Relaxed crystal structures

Ba2MgUO6 (Fm-3m), relaxed in r2SCAN+U:
{"group": "Fm-3m", "cell": {"a": 8.393}, "sites": [["Ba", "8c", 0.25, 0.25, 0.25], ["Mg", "4b", 0.5, 0.5, 0.5], ["U", "4a", 0, 0, 0], ["O", "24e", 0.2482, 0, 0]]}

Sr2CaUO6 (P21/c), relaxed in r2SCAN+U:
{"group": "P2_1/n", "cell": {"a": 5.93, "b": 6.088, "c": 8.453, "beta": 89.74}, "sites": [["Sr", "4e", 0.9868, 0.0481, 0.2475], ["Ca", "2c", 0, 0.5, 0], ["U", "2b", 0.5, 0, 0], ["O", "4e", 0.1034, 0.4574, 0.2655], ["O", "4e", 0.687, 0.2801, 0.0608], ["O", "4e", 0.2169, 0.1889, 0.9508]]}

Sr2CdUO6 (P21/c), relaxed in r2SCAN+U:
{"group": "P2_1/n", "cell": {"a": 5.904, "b": 6.061, "c": 8.393, "beta": 89.52}, "sites": [["Sr", "4e", 0.9868, 0.0492, 0.2475], ["Cd", "2c", 0, 0.5, 0], ["U", "2b", 0.5, 0, 0], ["O", "4e", 0.1006, 0.4605, 0.2633], ["O", "4e", 0.6877, 0.2809, 0.0578], ["O", "4e", 0.215, 0.1902, 0.9525]]}

Sr2CdUO6 (P21/c), relaxed in HSE06:
{"group": "P2_1/n", "cell": {"a": 5.893, "b": 6.045, "c": 8.391, "beta": 89.6}, "sites": [["Sr", "4e", 0.9872, 0.048, 0.2472], ["Cd", "2c", 0, 0.5, 0], ["U", "2b", 0.5, 0, 0], ["O", "4e", 0.0996, 0.4601, 0.2652], ["O", "4e", 0.6866, 0.2789, 0.058], ["O", "4e", 0.2173, 0.1891, 0.9534]]}

KNaU2O6 (Pmc21), relaxed in r2SCAN+U:
{"group": "Pmc2_1", "cell": {"a": 8.482, "b": 5.955, "c": 6.003}, "sites": [["Na", "2a", 0, 0.7563, 0.035], ["K", "2b", 0.5, 0.7562, 1.0037], ["U", "4c", 0.246, 0.2501, 0.0233], ["O", "2a", 0, 0.8262, 0.5066], ["O", "2b", 0.5, 0.6986, 0.5307], ["O", "4c", 0.2097, 0.4597, 0.3134], ["O", "4c", 0.274, 0.0356, 0.7387]]}

Ba2UTiO6 (Immm), relaxed in r2SCAN+U:
{"group": "Immm", "cell": {"a": 5.898, "b": 5.996, "c": 8.469}, "sites": [["Ba", "4i", 0, 0, 0.2524], ["U", "2b", 0, 0.5, 0.5], ["Ti", "2d", 0.5, 0, 0.5], ["O", "4j", 0.5, 0, 0.2527], ["O", "8n", 0.242, 0.2553, 0]]}

Sr2YUO6 (P21/c), relaxed in r2SCAN+U:
{"group": "P2_1/n", "cell": {"a": 5.952, "b": 6.085, "c": 8.484, "beta": 89.98}, "sites": [["Sr", "4e", 0.9883, 0.0444, 0.2493], ["Y", "2c", 0, 0.5, 0], ["U", "2b", 0.5, 0, 0], ["O", "4e", 0.1002, 0.462, 0.2564], ["O", "4e", 0.697, 0.2892, 0.0558], ["O", "4e", 0.2095, 0.1979, 0.9488]]}

Sr2LuUO6 (P21/c), relaxed in r2SCAN+U:
{"group": "P2_1/n", "cell": {"a": 5.918, "b": 6.033, "c": 8.423, "beta": 89.92}, "sites": [["Sr", "4e", 0.9893, 0.0423, 0.2495], ["Lu", "2c", 0, 0.5, 0], ["U", "2b", 0.5, 0, 0], ["O", "4e", 0.0946, 0.4667, 0.2535], ["O", "4e", 0.7016, 0.2902, 0.0518], ["O", "4e", 0.2085, 0.2022, 0.9512]]}

Sr2UZrO6 (P21/c), relaxed in r2SCAN+U:
{"group": "P2_1/n", "cell": {"a": 5.931, "b": 6.01, "c": 8.414, "beta": 90.07}, "sites": [["Sr", "4e", 0.9906, 0.0406, 0.2498], ["Zr", "2c", 0, 0.5, 0], ["U", "2b", 0.5, 0, 0], ["O", "4e", 0.0949, 0.4681, 0.241], ["O", "4e", 0.7153, 0.3005, 0.0488], ["O", "4e", 0.1954, 0.2135, 0.9502]]}
